Relaxed structures: Zn0.25Cd0.75Se/Cd0.5625Mg0.4375S0.6875Se0.3125 on InP(001)

Each layer is strained to the substrate's lattice, and an alloy is one quasirandom cell.

A superlattice of the two layers (Cd31Mg10S18Se30Zn7), relaxed in r2SCAN:
96
Lattice="8.3226 0 0 0 8.3226 0 0 0 35.8256" pbc="T T T"
Cd 4.113 4.154 0.738
Zn 0.034 0.049 0.779
Cd 4.117 0.004 0.754
Cd 0.045 4.1 0.766
Se 6.34 0.005 2.175
Se 1.978 0.008 2.337
Se 6.23 4.172 2.276
Se 2.088 4.16 2.44
Zn 2.059 2.06 3.762
Cd 6.235 2.058 3.805
Zn 2.054 6.267 3.766
Cd 6.251 6.281 3.829
Se 0.112 2.082 5.248
Se 4.027 2.071 5.237
Se 0.128 6.244 5.287
Se 4.022 6.252 5.259
Cd 0.063 0.021 6.88
Cd 4.091 0.014 6.881
Cd 0.055 4.143 6.886
Cd 4.082 4.147 6.883
Se 6.242 0.002 8.405
Se 6.24 4.168 8.43
Se 2.075 0.108 8.573
Se 2.059 4.042 8.6
Cd 2.061 6.249 10.042
Zn 2.055 2.055 10.058
Cd 6.273 2.07 10.051
Cd 6.283 6.262 10.05
Se 4.043 2.081 11.484
Se 0.124 1.969 11.595
Se 4.16 6.241 11.602
Se 0.025 6.36 11.708
Cd 0.078 4.134 13.124
Cd 4.056 4.125 13.15
Zn 0.081 0.031 13.152
Cd 4.079 0.036 13.153
Se 6.35 0.039 14.501
Se 6.235 4.149 14.601
Se 1.975 0.012 14.775
Se 2.059 4.161 14.878
Cd 6.241 6.285 16.118
Zn 2.054 2.061 16.202
Cd 6.26 2.061 16.175
Zn 2.056 6.272 16.195
Se 4.061 2.116 17.631
Se 4.066 6.224 17.63
Se 0.073 6.263 17.648
Se 0.092 2.071 17.676
Cd 4.159 0.015 19.211
Mg 4.143 4.163 19.174
Cd 8.315 4.178 19.261
Cd 8.316 8.317 19.297
S 2.163 4.158 20.604
S 6.141 4.156 20.631
S 2.102 0.014 20.709
S 6.212 0.02 20.752
Mg 6.157 6.215 22.006
Cd 2.106 2.116 22.127
Mg 6.218 2.125 22.068
Cd 2.15 6.218 22.094
S 4.236 2.104 23.539
S 8.255 2.168 23.466
S 4.245 6.223 23.542
Se 8.245 6.164 23.488
Mg 4.19 8.322 24.823
Cd 8.283 0.065 24.925
Mg 4.136 4.165 24.902
Mg 0.05 4.09 24.985
S 2.118 4.166 26.307
Se 6.226 4.101 26.38
Se 2.163 8.312 26.377
Se 6.142 0.047 26.465
Cd 2.184 2.156 27.892
Cd 2.116 6.16 27.931
Mg 6.153 2.108 27.95
Cd 6.226 6.203 27.966
Se 8.289 2.098 29.333
S 4.225 2.177 29.433
S 0.014 6.214 29.386
S 4.165 6.147 29.478
Cd 4.206 0.015 30.801
Mg 4.204 4.145 30.911
Cd 8.285 4.194 30.935
Cd 8.295 8.278 30.869
S 2.106 0.011 32.229
S 2.143 4.138 32.249
S 6.231 0.002 32.372
S 6.189 4.146 32.404
Cd 2.064 2.06 33.728
Cd 2.135 6.248 33.667
Mg 6.195 6.253 33.7
Mg 6.265 2.054 33.757
S 4.206 2.076 35.099
S 4.209 6.244 35.114
S 8.293 1.956 35.191
Se 8.303 6.346 35.18
